Relaxed point defects in ScPt (Pm-3m)

Each is one defect in a periodic cell, named by the atoms that it adds and removes. Nearby atoms may have rearranged, and its site needn't be the most stable one. Unless it was free, the lattice is the bulk crystal's, which may come from another functional.

One Sc vacancy (Pt27Sc26), relaxed in r2SCAN:
53
Lattice="9.8541 0 0 0 9.8541 0 0 0 9.8541" pbc="T T T"
Sc 3.086 0 0
Sc 6.768 0 0
Sc 0 3.086 0
Sc 3.29 3.29 0
Sc 6.564 3.29 0
Sc 3.29 6.564 0
Sc 6.564 6.564 0
Sc 0 6.768 0
Pt 4.927 1.558 1.558
Pt 1.558 4.927 1.558
Pt 8.296 4.927 1.558
Pt 4.927 8.296 1.558
Pt 4.927 4.927 1.663
Pt 1.785 1.785 1.785
Pt 8.069 1.785 1.785
Pt 1.785 8.069 1.785
Pt 8.069 8.069 1.785
Sc 0 0 3.086
Sc 3.29 0 3.29
Sc 6.564 0 3.29
Sc 0 3.29 3.29
Sc 3.303 3.303 3.303
Sc 6.551 3.303 3.303
Sc 0 6.564 3.29
Sc 3.303 6.551 3.303
Sc 6.551 6.551 3.303
Pt 1.558 1.558 4.927
Pt 8.296 1.558 4.927
Pt 4.927 1.663 4.927
Pt 1.663 4.927 4.927
Pt 4.927 4.927 4.927
Pt 8.191 4.927 4.927
Pt 4.927 8.191 4.927
Pt 1.558 8.296 4.927
Pt 8.296 8.296 4.927
Sc 3.29 0 6.564
Sc 6.564 0 6.564
Sc 0 3.29 6.564
Sc 3.303 3.303 6.551
Sc 6.551 3.303 6.551
Sc 0 6.564 6.564
Sc 3.303 6.551 6.551
Sc 6.551 6.551 6.551
Sc 0 0 6.768
Pt 1.785 1.785 8.069
Pt 8.069 1.785 8.069
Pt 1.785 8.069 8.069
Pt 8.069 8.069 8.069
Pt 4.927 4.927 8.191
Pt 4.927 1.558 8.296
Pt 1.558 4.927 8.296
Pt 8.296 4.927 8.296
Pt 4.927 8.296 8.296

One Pt vacancy (Pt26Sc27), relaxed in r2SCAN:
53
Lattice="9.8541 0 0 0 9.8541 0 0 0 9.8541" pbc="T T T"
Sc 0.02 0.02 0.02
Sc 3.265 0.02 0.02
Sc 0.02 3.265 0.02
Sc 3.265 3.265 0.02
Pt 4.929 1.642 1.642
Pt 8.21 1.642 1.642
Pt 1.642 4.929 1.642
Pt 4.937 4.937 1.642
Pt 8.202 4.937 1.642
Pt 1.642 8.21 1.642
Pt 4.937 8.202 1.642
Pt 8.202 8.202 1.642
Sc 0.02 0.02 3.265
Sc 3.265 0.02 3.265
Sc 0.02 3.265 3.265
Sc 3.265 3.265 3.265
Sc 6.569 3.29 3.29
Sc 3.29 6.569 3.29
Sc 6.569 6.569 3.291
Sc 9.848 6.569 3.29
Sc 6.569 9.848 3.29
Pt 1.642 1.642 4.929
Pt 4.937 1.642 4.937
Pt 8.202 1.642 4.937
Pt 1.642 4.937 4.937
Pt 4.91 4.91 4.91
Pt 8.228 4.91 4.91
Pt 1.642 8.202 4.937
Pt 4.91 8.228 4.91
Pt 8.228 8.228 4.91
Sc 3.29 3.29 6.569
Sc 6.569 3.291 6.569
Sc 9.848 3.29 6.569
Sc 3.291 6.569 6.569
Sc 6.569 6.569 6.569
Sc 9.848 6.569 6.569
Sc 3.29 9.848 6.569
Sc 6.569 9.848 6.569
Sc 9.848 9.848 6.569
Pt 1.642 1.642 8.21
Pt 4.937 1.642 8.202
Pt 8.202 1.642 8.202
Pt 1.642 4.937 8.202
Pt 4.91 4.91 8.228
Pt 8.228 4.91 8.228
Pt 1.642 8.202 8.202
Pt 4.91 8.228 8.228
Pt 8.228 8.228 8.228
Sc 6.569 3.29 9.848
Sc 3.29 6.569 9.848
Sc 6.569 6.569 9.848
Sc 9.848 6.569 9.848
Sc 6.569 9.848 9.848
